Relaxed structures: Pnma Ni2Si(100) on Fm-3m NdTe(100)

4 cells of Ni2Si(100) on 5 of NdTe(100), with [02-1] along [01-3]; the film is strained by +1.3% and −4.2% in the plane and +2.7% along its normal. The learned potential PET-MAD placed the film on the substrate, for up to three pairs of terminations. DFT then relaxed up to 6 Å on each side of the interface, with the rest of the substrate held and the rest of the film rigid, and the same atoms of each slab alone.

The interface (20 Nd, 80 Ni, 40 Si and 20 Te atoms), relaxed in r2SCAN+rVV10:
160
Lattice="4.4823 8.9645 0 -8.9645 4.4823 0 0 0 38.4" pbc="T T F"
Te -8.961 4.481 7.359
Te -4.478 4.481 7.359
Te 0.004 4.481 7.359
Te -4.478 8.964 7.359
Te 0.004 8.964 7.359
Nd -2.237 2.242 7.813
Nd -6.719 6.724 7.813
Nd -2.237 6.724 7.813
Nd 2.246 6.724 7.813
Nd -2.237 11.206 7.813
Nd -4.482 4.479 10.726
Nd 0 4.479 10.726
Nd -4.482 8.961 10.726
Nd 0 8.961 10.726
Nd -4.482 13.443 10.726
Te -2.24 2.238 10.906
Te -6.722 6.72 10.906
Te -2.24 6.72 10.906
Te 2.242 6.72 10.906
Te -2.24 11.202 10.906
Nd -2.246 2.241 13.987
Nd 2.213 6.733 14.024
Nd -6.717 6.753 13.963
Nd -2.247 6.756 14.015
Te -0.007 8.983 14.032
Nd -2.217 11.238 14.019
Te 0.002 0.011 14.073
Te -4.471 4.511 14.08
Te -0.021 4.496 14.072
Te -4.479 9.007 14.077
Te -6.742 6.847 17.035
Te -2.25 2.305 17.115
Te 2.129 6.867 17.14
Te -2.321 6.879 17.184
Te -2.179 11.285 17.183
Nd -8.856 4.563 17.714
Nd -4.419 4.609 17.669
Nd -4.61 9.121 17.756
Nd -0.12 4.622 17.86
Nd -0.3 8.991 18.507
Ni 2.091 9.86 19.131
Ni -5.817 3.31 19.488
Ni 1.623 6.033 19.502
Ni -6.436 6.988 19.49
Ni -2.859 6.218 19.744
Ni -1.773 3.09 19.8
Ni 3.826 8.557 20.122
Ni -3.987 9.683 20.124
Ni 0.614 3.837 20.495
Si -5.098 5.48 20.522
Si -0.073 1.743 20.646
Si -3.967 2.214 20.586
Ni -7.295 4.888 20.627
Ni -0.47 7.093 20.645
Si -6.153 8.956 20.596
Si 1.675 7.952 20.687
Si -1.207 5.029 20.827
Si -2.348 8.271 20.778
Ni -1.661 10.35 20.841
Si -3.405 11.747 20.848
Ni -3.346 4.287 21.237
Ni -4.468 7.567 21.21
Ni 2.357 10.007 21.446
Ni -5.546 11.04 21.368
Ni -5.686 3.527 21.943
Ni 1.083 5.757 21.949
Ni -6.848 6.909 21.933
Ni 0.034 9.117 21.943
Ni -1.096 3.188 22.358
Ni -2.268 6.513 22.353
Ni -3.413 9.865 22.515
Ni -4.5 13.271 22.482
Ni -3.573 2.377 22.933
Ni -4.704 5.703 22.869
Ni -5.812 9.061 22.914
Ni 2.057 7.974 22.992
Si 0.988 3.888 23.232
Si -6.872 5.012 23.204
Si -0.129 7.233 23.201
Si -1.252 10.577 23.215
Si -2.901 4.457 23.471
Si -4.027 7.787 23.468
Si -1.785 1.105 23.634
Si -5.13 11.156 23.569
Ni 0.369 1.825 23.91
Ni -0.763 5.172 23.877
Ni -1.871 8.497 23.892
Ni -2.971 11.893 23.904
Ni -5.044 3.746 24.413
Ni 1.665 5.966 24.425
Ni -6.158 7.086 24.41
Ni 0.532 9.342 24.429
Ni -1.821 2.985 24.887
Ni -2.95 6.298 24.865
Ni 3.809 8.537 24.918
Ni -4.051 9.636 24.914
Ni 0.618 3.752 25.513
Ni -7.226 4.873 25.513
Ni -0.502 7.114 25.513
Ni -1.623 10.476 25.513
Si -3.94 2.237 25.76
Si -5.061 5.599 25.76
Si 1.663 7.84 25.76
Si -6.181 8.96 25.76
Si -0.018 1.677 26.126
Si -1.139 5.039 26.126
Si -2.259 8.4 26.126
Si -3.38 11.762 26.126
Ni -3.309 4.309 26.385
Ni -4.43 7.671 26.385
Ni 2.293 9.912 26.385
Ni -5.551 11.033 26.385
Ni -5.682 3.521 26.922
Ni 1.042 5.762 26.922
Ni -6.802 6.883 26.922
Ni -0.079 9.124 26.922
Ni -1.255 3.132 27.375
Ni -2.376 6.493 27.375
Ni 4.348 8.734 27.375
Ni -3.496 9.855 27.375
Ni -3.591 2.351 28.032
Ni -4.712 5.713 28.032
Ni 2.012 7.954 28.032
Ni -5.832 9.075 28.032
Si 0.957 3.867 28.196
Si -6.888 4.988 28.196
Si -0.164 7.229 28.196
Si -1.285 10.591 28.196
Si -1.864 1.06 28.702
Ni 0.334 1.792 28.736
Si -2.985 4.421 28.702
Ni -0.787 5.154 28.736
Si -4.105 7.783 28.702
Ni -1.907 8.516 28.736
Si -5.226 11.145 28.702
Ni -3.028 11.878 28.736
Ni -5.188 3.687 29.441
Ni 1.536 5.928 29.441
Ni -6.308 7.048 29.441
Ni 0.415 9.29 29.441
Ni -1.59 3.02 29.887
Ni -2.711 6.381 29.887
Ni 4.013 8.623 29.887
Ni -3.831 9.743 29.887
Ni 0.677 3.775 30.473
Ni -7.167 4.896 30.473
Ni -0.444 7.137 30.473
Ni -1.565 10.499 30.473
Si -3.876 2.256 30.64
Si -4.997 5.617 30.64
Si 1.727 7.859 30.64
Si -6.117 8.979 30.64
Si 0.018 1.688 31.046
Si -1.103 5.049 31.046
Si -2.223 8.411 31.046
Si -3.344 11.773 31.046
Ni -3.26 4.33 31.066
Ni -4.381 7.691 31.066
Ni 2.343 9.932 31.066
Ni -5.501 11.053 31.066

The strained slab of Pnma Ni2Si(100) alone (80 Ni and 40 Si atoms), relaxed in r2SCAN+rVV10:
120
Lattice="4.4823 8.9645 0 -8.9645 4.4823 0 0 0 25.6" pbc="T T F"
Ni -5.478 3.617 7.066
Ni 1.243 5.858 7.066
Ni -6.598 6.979 7.067
Ni 0.129 9.222 7.067
Ni -1.751 2.991 7.361
Ni -2.874 6.354 7.361
Ni 3.851 8.594 7.361
Ni -3.994 9.714 7.361
Si -0.014 1.703 7.893
Si -3.897 2.277 7.905
Si -1.133 5.066 7.881
Si -5.018 5.637 7.905
Si 1.706 7.878 7.905
Si -2.259 8.426 7.902
Si -6.14 9 7.904
Si -3.375 11.787 7.887
Ni 0.617 3.781 8.197
Ni -7.226 4.901 8.197
Ni -0.503 7.144 8.197
Ni -1.623 10.504 8.197
Ni -3.299 4.344 8.641
Ni -4.425 7.704 8.642
Ni 2.301 9.945 8.642
Ni -5.541 11.066 8.642
Ni -5.612 3.572 9.453
Ni 1.11 5.813 9.453
Ni -6.735 6.933 9.454
Ni -0.01 9.175 9.454
Ni -1.148 3.192 9.817
Ni -2.269 6.556 9.817
Ni -3.388 9.915 9.817
Ni -4.51 13.278 9.817
Ni -3.548 2.393 10.293
Ni -4.669 5.754 10.293
Ni 2.054 7.996 10.293
Ni -5.79 9.116 10.293
Si 0.979 3.902 10.626
Si -6.865 5.022 10.626
Si -0.141 7.263 10.626
Si -1.262 10.626 10.626
Si -1.753 1.123 10.868
Si -2.873 4.485 10.867
Si -3.994 7.847 10.868
Si -5.114 11.208 10.868
Ni 0.38 1.834 11.32
Ni -0.741 5.196 11.32
Ni -1.861 8.558 11.32
Ni -2.982 11.919 11.32
Ni -5.008 3.775 11.849
Ni 1.715 6.016 11.85
Ni -6.129 7.137 11.85
Ni 0.595 9.378 11.85
Ni -1.805 2.973 12.29
Ni -2.925 6.335 12.29
Ni 3.798 8.576 12.29
Ni -4.046 9.696 12.29
Ni 0.639 3.786 12.932
Ni -7.205 4.907 12.932
Ni -0.482 7.148 12.932
Ni -1.602 10.51 12.932
Si -3.92 2.271 13.179
Si -5.04 5.633 13.179
Si 1.683 7.874 13.179
Si -6.161 8.995 13.179
Si 0.002 1.711 13.545
Si -1.118 5.073 13.545
Si -2.239 8.435 13.545
Si -3.359 11.796 13.545
Ni -3.289 4.344 13.803
Ni -4.41 7.705 13.803
Ni 2.314 9.946 13.803
Ni -5.53 11.067 13.803
Ni -5.661 3.555 14.34
Ni 1.062 5.796 14.34
Ni -6.782 6.917 14.34
Ni -0.059 9.158 14.34
Ni -1.235 3.166 14.794
Ni -2.355 6.527 14.794
Ni 4.368 8.769 14.794
Ni -3.476 9.889 14.794
Ni -3.571 2.385 15.45
Ni -4.691 5.747 15.45
Ni 2.032 7.988 15.45
Ni -5.812 9.109 15.45
Si 0.977 3.901 15.614
Si -6.867 5.022 15.614
Si -0.144 7.263 15.614
Si -1.264 10.625 15.614
Si -1.844 1.094 16.12
Si -2.965 4.455 16.12
Si -4.085 7.817 16.12
Si -5.206 11.179 16.12
Ni 0.354 1.827 16.155
Ni -0.766 5.188 16.155
Ni -1.887 8.55 16.155
Ni -3.008 11.912 16.155
Ni -5.167 3.721 16.86
Ni 1.556 5.962 16.86
Ni -6.287 7.082 16.86
Ni 0.436 9.324 16.86
Ni -1.569 3.054 17.306
Ni -2.69 6.416 17.306
Ni 4.033 8.657 17.306
Ni -3.811 9.777 17.306
Ni 0.697 3.809 17.891
Ni -7.147 4.93 17.891
Ni -0.424 7.171 17.891
Ni -1.544 10.533 17.891
Si -3.856 2.29 18.058
Si -4.976 5.652 18.058
Si 1.747 7.893 18.058
Si -6.097 9.013 18.058
Si 0.038 1.722 18.465
Ni -3.24 4.364 18.484
Si -1.082 5.083 18.465
Ni -4.36 7.725 18.484
Si -2.203 8.445 18.465
Ni 2.363 9.966 18.484
Ni -5.481 11.087 18.484
Si -3.324 11.807 18.465

The interface (20 Nd, 80 Ni, 40 Si and 20 Te atoms), relaxed in r2SCAN+rVV10:
160
Lattice="4.4823 8.9645 0 -8.9645 4.4823 0 0 0 38.4" pbc="T T F"
Te -8.961 4.481 7.12
Te -4.478 4.481 7.12
Te 0.004 4.481 7.12
Te -4.478 8.964 7.12
Te 0.004 8.964 7.12
Nd -2.237 2.242 7.573
Nd -6.719 6.724 7.573
Nd -2.237 6.724 7.573
Nd 2.246 6.724 7.573
Nd -2.237 11.206 7.573
Nd -4.482 4.479 10.486
Nd 0 4.479 10.486
Nd -4.482 8.961 10.486
Nd 0 8.961 10.486
Nd -4.482 13.443 10.486
Te -2.24 2.238 10.667
Te -6.722 6.72 10.667
Te -2.24 6.72 10.667
Te 2.242 6.72 10.667
Te -2.24 11.202 10.667
Nd 2.205 6.731 13.743
Nd -2.265 2.265 13.779
Te -4.507 4.493 13.831
Te -0.026 4.491 13.824
Nd -6.747 6.729 13.768
Nd -2.273 6.728 13.792
Te -4.503 8.979 13.82
Te -0.022 8.975 13.818
Te 4.46 8.97 13.83
Nd -2.246 11.21 13.763
Te 2.149 6.777 16.812
Te -2.243 2.355 16.946
Te -6.793 6.739 16.879
Te -2.219 11.152 16.912
Te -2.304 6.745 16.972
Nd -4.559 8.958 17.321
Nd -4.493 13.415 17.375
Nd 0.004 4.593 17.682
Nd -4.617 4.417 17.807
Nd 0.05 9.061 17.987
Ni -3.159 6.546 19.413
Ni -2.083 3.123 19.455
Ni -1.846 10.779 19.514
Ni -4.3 9.918 19.646
Ni 3.512 8.692 19.702
Ni -7.496 5.078 20.08
Si -4.232 2.423 20.203
Si -5.351 5.893 20.249
Ni -0.737 7.239 20.171
Si -2.496 8.661 20.223
Si -6.441 9.138 20.189
Si -0.36 1.83 20.319
Ni 0.341 3.938 20.257
Si 1.412 7.934 20.323
Si -1.513 5.171 20.384
Si -3.643 11.948 20.387
Ni -3.628 4.517 20.829
Ni -4.614 7.911 20.888
Ni 1.974 10.077 20.899
Ni 3.205 6.72 21.008
Ni -0.509 9.399 21.338
Ni -5.992 3.618 21.377
Ni 0.858 5.952 21.5
Ni -7.002 7.077 21.465
Ni -2.504 6.747 21.91
Ni -1.402 3.334 21.952
Ni 4.237 8.981 22.033
Ni -3.533 10.112 21.995
Ni -3.822 2.567 22.485
Ni -4.912 5.928 22.515
Ni -6.023 9.266 22.53
Ni 1.813 8.163 22.573
Si -7.075 5.189 22.735
Si -0.373 7.467 22.695
Si 0.753 4.066 22.767
Si -1.466 10.815 22.838
Si -3.115 4.656 23.043
Si -2.011 1.299 23.095
Si -4.235 8.019 23.096
Si -5.366 11.356 23.181
Ni 0.147 2.009 23.44
Ni -0.983 5.381 23.407
Ni -2.089 8.713 23.441
Ni -3.216 12.103 23.451
Ni -5.287 3.94 23.96
Ni 1.417 6.161 23.996
Ni -6.413 7.286 23.988
Ni 0.299 9.535 23.961
Ni -2.045 3.16 24.439
Ni -3.147 6.499 24.432
Ni 3.58 8.769 24.471
Ni -4.247 9.86 24.471
Ni 0.392 3.955 25.061
Ni -7.452 5.076 25.061
Ni -0.728 7.317 25.061
Ni -1.849 10.678 25.061
Si -4.166 2.44 25.307
Si -5.287 5.801 25.307
Si 1.437 8.043 25.307
Si -6.407 9.163 25.307
Si -0.244 1.88 25.673
Si -1.365 5.242 25.673
Si -2.485 8.603 25.673
Si -3.606 11.965 25.673
Ni -3.53 4.515 25.919
Ni 3.193 6.756 25.919
Ni -4.651 7.877 25.919
Ni 2.073 10.118 25.919
Ni -5.909 3.723 26.468
Ni 0.814 5.964 26.468
Ni -7.03 7.085 26.468
Ni -0.307 9.326 26.468
Ni -1.479 3.335 26.946
Ni -2.6 6.697 26.946
Ni 4.123 8.938 26.946
Ni -3.72 10.059 26.946
Ni -3.834 2.548 27.544
Ni -4.955 5.91 27.544
Ni 1.768 8.151 27.544
Ni -6.076 9.272 27.544
Si 0.711 4.064 27.727
Si -7.133 5.184 27.727
Si -0.409 7.425 27.727
Si -1.53 10.787 27.727
Si -2.125 1.251 28.245
Si -3.246 4.613 28.245
Si -4.366 7.975 28.245
Si -5.487 11.336 28.245
Ni 0.062 1.98 28.346
Ni -1.058 5.342 28.346
Ni -2.179 8.704 28.346
Ni -3.299 12.065 28.346
Ni -5.403 3.893 28.947
Ni 1.32 6.134 28.947
Ni -6.524 7.254 28.947
Ni 0.2 9.495 28.947
Ni -1.968 3.173 29.466
Ni -3.088 6.535 29.466
Ni 3.635 8.776 29.466
Ni -4.209 9.896 29.466
Ni 0.317 3.935 29.957
Ni -7.527 5.055 29.957
Ni -0.804 7.296 29.957
Ni -1.924 10.658 29.957
Si -4.316 2.39 30.583
Si -5.437 5.751 30.583
Si 1.286 7.992 30.583
Si -6.557 9.113 30.583
Si -0.318 1.855 30.675
Ni -3.611 4.492 30.674
Si -1.438 5.217 30.675
Ni 3.112 6.734 30.674
Ni -4.732 7.854 30.674
Si -2.559 8.579 30.675
Ni 1.991 10.095 30.674
Si -3.68 11.941 30.675
Ni -6.041 3.684 31.312
Ni 0.682 5.925 31.312
Ni -7.162 7.045 31.312
Ni -0.439 9.287 31.312

The strained slab of Pnma Ni2Si(100) alone (80 Ni and 40 Si atoms), relaxed in r2SCAN+rVV10:
120
Lattice="4.4823 8.9645 0 -8.9645 4.4823 0 0 0 25.6" pbc="T T F"
Ni -2.101 3.143 6.908
Ni -3.222 6.505 6.908
Ni 3.502 8.746 6.908
Ni -4.342 9.867 6.908
Si -0.366 1.854 7.513
Si -4.193 2.446 7.549
Si -1.487 5.215 7.513
Si -5.313 5.808 7.549
Si 1.41 8.049 7.549
Si -2.608 8.577 7.513
Si -6.434 9.169 7.549
Si -3.728 11.939 7.513
Ni 0.344 3.958 7.589
Ni -7.5 5.079 7.589
Ni -0.777 7.32 7.589
Ni -1.897 10.682 7.589
Ni -3.567 4.522 8.251
Ni 3.156 6.763 8.251
Ni -4.688 7.884 8.251
Ni 2.036 10.125 8.251
Ni -5.862 3.757 8.784
Ni 0.861 5.998 8.784
Ni -6.983 7.119 8.784
Ni -0.26 9.36 8.784
Ni -1.405 3.375 9.301
Ni -2.526 6.737 9.301
Ni 4.197 8.978 9.301
Ni -3.647 10.098 9.301
Ni -3.806 2.575 9.872
Ni -4.926 5.937 9.872
Ni 1.797 8.178 9.872
Ni -6.047 9.299 9.872
Si 0.727 4.085 10.025
Si -7.117 5.206 10.025
Si -0.394 7.447 10.025
Si -1.515 10.809 10.025
Si -2.005 1.308 10.438
Si -3.125 4.669 10.438
Si -4.246 8.031 10.438
Si -5.367 11.393 10.438
Ni 0.148 2.025 10.756
Ni -0.973 5.386 10.756
Ni -2.094 8.748 10.756
Ni -3.214 12.11 10.756
Ni -5.307 3.943 11.307
Ni 1.416 6.184 11.307
Ni -6.427 7.305 11.307
Ni 0.296 9.546 11.307
Ni -2.009 3.173 11.783
Ni -3.13 6.535 11.783
Ni 3.594 8.776 11.783
Ni -4.25 9.897 11.783
Ni 0.405 3.976 12.376
Ni -7.439 5.097 12.376
Ni -0.716 7.338 12.376
Ni -1.836 10.7 12.376
Si -4.153 2.461 12.623
Si -5.274 5.823 12.623
Si 1.45 8.064 12.623
Si -6.394 9.184 12.623
Si -0.232 1.901 12.989
Si -1.352 5.263 12.989
Si -2.473 8.625 12.989
Si -3.593 11.986 12.989
Ni -3.517 4.536 13.235
Ni 3.206 6.777 13.235
Ni -4.638 7.898 13.235
Ni 2.086 10.139 13.235
Ni -5.897 3.745 13.784
Ni 0.827 5.986 13.784
Ni -7.017 7.106 13.784
Ni -0.294 9.348 13.784
Ni -1.466 3.357 14.262
Ni -2.587 6.718 14.262
Ni 4.136 8.959 14.262
Ni -3.708 10.08 14.262
Ni -3.821 2.57 14.86
Ni -4.942 5.931 14.86
Ni 1.781 8.172 14.86
Ni -6.063 9.293 14.86
Si 0.724 4.085 15.044
Si -7.12 5.205 15.044
Si -0.396 7.447 15.044
Si -1.517 10.808 15.044
Si -2.112 1.273 15.561
Si -3.233 4.634 15.561
Si -4.354 7.996 15.561
Si -5.474 11.358 15.561
Ni 0.075 2.002 15.662
Ni -1.045 5.363 15.662
Ni -2.166 8.725 15.662
Ni -3.286 12.087 15.662
Ni -5.39 3.914 16.263
Ni 1.333 6.155 16.263
Ni -6.511 7.276 16.263
Ni 0.213 9.517 16.263
Ni -1.955 3.194 16.782
Ni -3.076 6.556 16.782
Ni 3.648 8.797 16.782
Ni -4.196 9.918 16.782
Ni 0.33 3.956 17.273
Ni -7.514 5.076 17.273
Ni -0.791 7.318 17.273
Ni -1.911 10.679 17.273
Si -4.303 2.411 17.899
Si -5.424 5.773 17.899
Si 1.299 8.014 17.899
Si -6.545 9.134 17.899
Si -0.305 1.877 17.991
Ni -3.599 4.514 17.99
Si -1.425 5.239 17.991
Ni 3.125 6.755 17.99
Ni -4.719 7.875 17.99
Si -2.546 8.6 17.991
Ni 2.004 10.117 17.99
Si -3.667 11.962 17.991
Ni -6.028 3.705 18.628
Ni 0.695 5.946 18.628
Ni -7.149 7.067 18.628
Ni -0.426 9.308 18.628

The interface (20 Nd, 80 Ni, 40 Si and 20 Te atoms), relaxed in r2SCAN+rVV10:
160
Lattice="4.4823 8.9645 0 -8.9645 4.4823 0 0 0 38.4" pbc="T T F"
Te -8.961 4.481 7.038
Te -4.478 4.481 7.038
Te 0.004 4.481 7.038
Te -4.478 8.964 7.038
Te 0.004 8.964 7.038
Nd -2.237 2.242 7.492
Nd -6.719 6.724 7.492
Nd -2.237 6.724 7.492
Nd 2.246 6.724 7.492
Nd -2.237 11.206 7.492
Nd -4.482 4.479 10.405
Nd 0 4.479 10.405
Nd -4.482 8.961 10.405
Nd 0 8.961 10.405
Nd -4.482 13.443 10.405
Te -2.24 2.238 10.585
Te -6.722 6.72 10.585
Te -2.24 6.72 10.585
Te 2.242 6.72 10.585
Te -2.24 11.202 10.585
Te -0.005 0.013 13.742
Nd -2.24 2.261 13.673
Te -4.491 4.496 13.749
Te 0.005 4.49 13.708
Nd -6.727 6.726 13.735
Nd -2.238 6.727 13.696
Nd 2.243 6.726 13.712
Te -4.486 8.966 13.744
Te -0.001 8.978 13.738
Nd -2.252 11.218 13.709
Te -2.254 2.308 16.74
Te 2.192 6.734 16.806
Te -2.252 6.849 16.797
Te -2.276 11.243 16.8
Te -6.85 6.832 16.942
Nd 0.089 9.042 17.437
Nd -4.6 8.991 17.632
Nd 0.026 0.059 17.662
Nd -4.487 4.598 17.721
Nd -0.322 4.537 18.076
Ni -6.11 6.388 19.442
Si -3.968 7.05 19.931
Si 2.689 9.392 19.924
Si -5.042 10.704 19.935
Ni -4.861 2.822 20.037
Si -2.698 3.705 19.954
Si -6.649 4.224 20.048
Ni 1.771 5.353 19.956
Ni 0.487 8.89 20.077
Si -1.491 9.869 20.067
Si -0.012 6.722 20.213
Si 1.228 3.232 20.343
Ni -0.865 2.445 20.465
Ni -2.159 5.837 20.513
Ni -3.465 9.165 20.511
Ni -4.374 12.722 20.502
Ni -4.617 5.067 21.079
Ni -5.664 8.335 21.143
Ni 2.208 7.399 21.183
Ni -3.113 1.802 21.302
Ni -7.738 5.772 21.544
Ni -0.089 4.737 21.563
Ni -2.329 11.419 21.606
Ni -1.242 8.08 21.653
Ni -3.581 7.24 22.207
Ni -4.708 10.64 22.216
Ni -2.43 3.955 22.269
Ni 3.229 9.499 22.273
Si -4.603 3.168 22.396
Si 2.091 5.427 22.377
Si -5.722 6.516 22.483
Si 0.986 8.825 22.453
Si -0.667 2.63 22.727
Si -2.924 9.355 22.741
Si -1.773 6.022 22.77
Si -3.996 12.709 22.776
Ni 1.475 3.349 23.033
Ni -6.335 4.435 23.095
Ni 0.369 6.728 23.056
Ni -0.758 10.09 23.081
Ni -2.821 1.917 23.726
Ni -3.978 5.275 23.67
Ni 2.761 7.503 23.692
Ni -5.088 8.631 23.654
Ni 0.473 1.158 24.113
Ni -0.655 4.493 24.118
Ni -1.798 7.874 24.139
Ni -2.904 11.209 24.134
Ni -4.966 3.065 24.707
Ni 1.747 5.302 24.682
Ni -6.101 6.428 24.731
Ni 0.629 8.665 24.715
Si -2.801 3.799 24.959
Si -3.926 7.153 24.951
Si 2.81 9.386 24.955
Si -5.051 10.503 24.959
Si 1.118 3.233 25.34
Si -6.726 4.354 25.34
Si -0.002 6.595 25.34
Si -1.123 9.957 25.34
Ni -1.047 2.507 25.585
Ni -2.167 5.869 25.585
Ni -3.288 9.23 25.585
Ni -4.409 12.592 25.585
Ni -4.555 5.055 26.186
Ni 2.168 7.296 26.186
Ni -5.676 8.417 26.186
Ni 1.048 10.658 26.186
Ni -0.057 4.707 26.619
Ni -7.901 5.827 26.619
Ni -1.178 8.068 26.619
Ni -2.298 11.43 26.619
Ni -2.456 3.9 27.2
Ni -3.576 7.261 27.2
Ni 3.147 9.502 27.2
Ni -4.697 10.623 27.2
Si -4.609 3.179 27.514
Si 2.114 5.42 27.514
Si -5.73 6.54 27.514
Si 0.993 8.781 27.514
Si -0.738 2.606 27.879
Si -1.859 5.968 27.879
Si -2.979 9.33 27.879
Si -4.1 12.691 27.879
Ni 1.463 3.339 28.114
Ni -6.381 4.46 28.114
Ni 0.342 6.701 28.114
Ni -0.779 10.062 28.114
Ni -2.871 1.893 28.672
Ni -3.991 5.254 28.672
Ni 2.732 7.495 28.672
Ni -5.112 8.616 28.672
Ni 0.55 1.169 29.034
Ni -0.57 4.53 29.034
Ni -1.691 7.892 29.034
Ni -2.812 11.254 29.034
Ni -4.997 3.054 29.76
Ni 1.727 5.295 29.76
Ni -6.117 6.416 29.76
Ni 0.606 8.657 29.76
Ni -1.079 2.493 30.315
Ni -2.2 5.855 30.315
Ni -3.321 9.216 30.315
Ni -4.441 12.578 30.315
Si -2.867 3.764 30.423
Si -3.988 7.126 30.423
Si 2.735 9.367 30.423
Si -5.108 10.488 30.423
Si 1.127 3.228 30.478
Si -6.717 4.349 30.478
Si 0.006 6.59 30.478
Si -1.114 9.951 30.478
Ni -4.585 5.059 31.087
Ni 2.139 7.3 31.087
Ni -5.705 8.421 31.087
Ni 1.018 10.662 31.087
Ni -0.384 4.592 31.393
Ni -8.228 5.713 31.393
Ni -1.504 7.954 31.393
Ni -2.625 11.315 31.393

The strained slab of Pnma Ni2Si(100) alone (80 Ni and 40 Si atoms), relaxed in r2SCAN+rVV10:
120
Lattice="4.4823 8.9645 0 -8.9645 4.4823 0 0 0 25.6" pbc="T T F"
Ni -4.864 3.121 7.08
Si -2.677 3.85 7.082
Ni 1.859 5.362 7.08
Ni -5.985 6.483 7.08
Si -3.797 7.212 7.082
Ni 0.739 8.724 7.08
Si 2.925 9.453 7.082
Si -4.918 10.574 7.082
Si 1.247 3.291 7.514
Si -6.595 4.412 7.518
Si 0.129 6.652 7.518
Si -0.993 10.014 7.517
Ni -0.919 2.569 7.676
Ni -2.038 5.931 7.676
Ni -3.159 9.293 7.676
Ni -4.279 12.655 7.676
Ni -3.207 1.806 8.21
Ni -4.327 5.168 8.209
Ni 2.397 7.409 8.209
Ni -5.447 8.529 8.21
Ni -0.073 4.718 8.709
Ni -7.918 5.839 8.709
Ni -1.194 8.08 8.708
Ni -2.315 11.442 8.709
Ni -2.424 3.934 9.398
Ni -3.544 7.296 9.399
Ni 3.179 9.537 9.398
Ni -4.665 10.658 9.399
Si -4.614 3.204 9.46
Si 2.109 5.446 9.46
Si -5.735 6.566 9.46
Si 0.989 8.807 9.46
Si -0.67 2.652 9.941
Si -1.791 6.013 9.941
Si -2.911 9.375 9.941
Si -4.032 12.737 9.941
Ni 1.5 3.375 10.154
Ni -6.345 4.495 10.154
Ni 0.378 6.736 10.154
Ni -0.742 10.098 10.154
Ni -2.864 1.919 10.775
Ni -3.984 5.281 10.775
Ni 2.739 7.522 10.775
Ni -5.105 8.643 10.775
Ni 0.478 1.168 11.247
Ni -0.642 4.529 11.247
Ni -1.763 7.891 11.247
Ni -2.883 11.253 11.247
Ni -4.959 3.088 11.78
Ni 1.764 5.329 11.78
Ni -6.08 6.45 11.78
Ni 0.643 8.691 11.78
Si -2.793 3.809 12.049
Si -3.914 7.171 12.049
Si 2.81 9.412 12.049
Si -5.034 10.533 12.049
Si 1.135 3.258 12.437
Si -6.708 4.379 12.437
Si 0.015 6.62 12.437
Si -1.106 9.982 12.437
Ni -1.03 2.532 12.682
Ni -2.15 5.894 12.682
Ni -3.271 9.255 12.682
Ni -4.392 12.617 12.682
Ni -3.417 1.718 13.283
Ni -4.538 5.08 13.283
Ni 2.186 7.321 13.283
Ni -5.658 8.442 13.283
Ni -0.04 4.732 13.716
Ni -7.884 5.852 13.716
Ni -1.161 8.093 13.716
Ni -2.281 11.455 13.716
Ni -2.439 3.925 14.297
Ni -3.559 7.287 14.297
Ni 3.164 9.528 14.297
Ni -4.68 10.648 14.297
Si -4.592 3.204 14.611
Si 2.131 5.445 14.611
Si -5.713 6.565 14.611
Si 1.01 8.806 14.611
Si -0.721 2.631 14.976
Si -1.841 5.993 14.976
Si -2.962 9.355 14.976
Si -4.083 12.716 14.976
Ni 1.48 3.364 15.211
Ni -6.364 4.485 15.211
Ni 0.359 6.726 15.211
Ni -0.761 10.087 15.211
Ni -2.854 1.918 15.769
Ni -3.974 5.279 15.769
Ni 2.749 7.521 15.769
Ni -5.095 8.641 15.769
Ni 0.567 1.194 16.131
Ni -0.553 4.555 16.131
Ni -1.674 7.917 16.131
Ni -2.795 11.279 16.131
Ni -4.979 3.079 16.857
Ni 1.744 5.32 16.857
Ni -6.1 6.441 16.857
Ni 0.623 8.682 16.857
Ni -1.062 2.518 17.412
Ni -2.183 5.88 17.412
Ni -3.303 9.241 17.412
Ni -4.424 12.603 17.412
Si -2.85 3.789 17.52
Si -3.971 7.151 17.52
Si 2.753 9.392 17.52
Si -5.091 10.513 17.52
Si 1.144 3.253 17.575
Si -6.7 4.374 17.575
Si 0.023 6.615 17.575
Si -1.097 9.977 17.575
Ni -3.447 1.723 18.184
Ni -4.568 5.084 18.184
Ni 2.156 7.325 18.184
Ni -5.688 8.446 18.184
Ni -0.367 4.617 18.49
Ni -8.21 5.738 18.49
Ni -1.487 7.979 18.49
Ni -2.608 11.34 18.49
